Relaxed crystal structures

Tl2CN2 (C2/m), relaxed in r2SCAN+rVV10:
{"group": "C2/m", "cell": {"a": 10.242, "b": 3.637, "c": 6.384, "beta": 118.28}, "sites": [["C", "2a", 0, 0, 0], ["N", "4i", 0.1278, 0, 0.03], ["Tl", "4i", 0.8032, 0, 0.3009]]}

Tl2CN2 (C2/m), relaxed in r2SCAN:
{"group": "C2/m", "cell": {"a": 10.224, "b": 3.732, "c": 6.641, "beta": 116.54}, "sites": [["C", "2a", 0, 0, 0], ["N", "4i", 0.1284, 0, 0.0333], ["Tl", "4i", 0.7973, 0, 0.2844]]}

Tl2Ca3(CN2)4 (P-3m1), relaxed in r2SCAN+rVV10:
{"group": "P-3m1", "cell": {"a": 3.673, "c": 23.429}, "sites": [["Ca", "1a", 0, 0, 0], ["N", "2d", "1/3", "2/3", 0.0526], ["C", "2d", "1/3", "2/3", 0.1051], ["N", "2d", "1/3", "2/3", 0.1575], ["Ca", "2d", "2/3", "1/3", 0.2101], ["N", "2c", 0, 0, 0.2625], ["C", "2c", 0, 0, 0.3149], ["N", "2c", 0, 0, 0.3674], ["Tl", "2d", "1/3", "2/3", 0.4274]]}

Tl2Ca3(CN2)4 (C2/m), relaxed in r2SCAN+rVV10:
{"group": "C2/m", "cell": {"a": 10.191, "b": 3.661, "c": 14.842, "beta": 89.1}, "sites": [["Ca", "2a", 0, 0, 0], ["Ca", "4i", 0.572, 0, 0.2065], ["C", "4i", 0.2858, 0, 0.1032], ["N", "4i", 0.405, 0, 0.0898], ["N", "4i", 0.1666, 0, 0.1166], ["C", "4i", 0.8566, 0, 0.3085], ["N", "4i", 0.9757, 0, 0.295], ["N", "4i", 0.737, 0, 0.3209], ["Tl", "4i", 0.1409, 0, 0.4234]]}

Tl2Mg3(CN2)4 (C2/m), relaxed in r2SCAN+rVV10:
{"group": "C2/m", "cell": {"a": 9.781, "b": 3.328, "c": 14.053, "beta": 90}, "sites": [["Mg", "2a", 0, 0, 0], ["Mg", "4i", 0.5747, 0, 0.1911], ["C", "4i", 0.2876, 0, 0.0954], ["N", "4i", 0.412, 0, 0.0848], ["N", "4i", 0.1633, 0, 0.106], ["C", "4i", 0.859, 0, 0.2852], ["N", "4i", 0.9833, 0, 0.2731], ["N", "4i", 0.7351, 0, 0.2963], ["Tl", "4i", 0.1383, 0, 0.414]]}

Tl2Cd3(CN2)4 (C2/m), relaxed in r2SCAN+rVV10:
{"group": "C2/m", "cell": {"a": 10.008, "b": 3.545, "c": 14.644, "beta": 90.19}, "sites": [["Cd", "2a", 0, 0, 0], ["Cd", "4i", 0.5722, 0, 0.2014], ["C", "4i", 0.2862, 0, 0.1007], ["N", "4i", 0.4071, 0, 0.0863], ["N", "4i", 0.1654, 0, 0.1151], ["C", "4i", 0.8564, 0, 0.3007], ["N", "4i", 0.9776, 0, 0.2872], ["N", "4i", 0.7357, 0, 0.3153], ["Tl", "4i", 0.1396, 0, 0.4207]]}

Tl2Cd3(CN2)4 (C2/m), relaxed in r2SCAN:
{"group": "C2/m", "cell": {"a": 9.984, "b": 3.582, "c": 15.112, "beta": 90.84}, "sites": [["Cd", "2a", 0, 0, 0], ["Cd", "4i", 0.5733, 0, 0.1967], ["C", "4i", 0.2868, 0, 0.0984], ["N", "4i", 0.4074, 0, 0.0832], ["N", "4i", 0.1663, 0, 0.1135], ["C", "4i", 0.8579, 0, 0.2937], ["N", "4i", 0.9786, 0, 0.279], ["N", "4i", 0.7376, 0, 0.3094], ["Tl", "4i", 0.1414, 0, 0.4105]]}

Tl2Cd3(CN2)4 (C2/m), relaxed in r2SCAN+rVV10:
{"group": "C2/m", "cell": {"a": 10.011, "b": 3.553, "c": 15.053, "beta": 107.92}, "sites": [["Cd", "2a", 0, 0, 0], ["Cd", "4i", 0.666, 0, 0.2057], ["C", "4i", 0.3331, 0, 0.1028], ["N", "4i", 0.4471, 0, 0.0879], ["N", "4i", 0.2192, 0, 0.1178], ["C", "4i", 0.9964, 0, 0.3072], ["N", "4i", 0.1107, 0, 0.2926], ["N", "4i", 0.8829, 0, 0.3226], ["Tl", "4i", 0.3332, 0, 0.4293]]}

Tl2Cd3(CN2)4 (P-3m1), relaxed in r2SCAN+rVV10:
{"group": "P-3m1", "cell": {"a": 3.559, "c": 23.366}, "sites": [["Cd", "1a", 0, 0, 0], ["N", "2d", "1/3", "2/3", 0.0506], ["C", "2d", "1/3", "2/3", 0.1032], ["N", "2d", "1/3", "2/3", 0.1557], ["Cd", "2d", "2/3", "1/3", 0.2065], ["N", "2c", 0, 0, 0.2571], ["C", "2c", 0, 0, 0.3097], ["N", "2c", 0, 0, 0.3623], ["Tl", "2d", "1/3", "2/3", 0.4243]]}
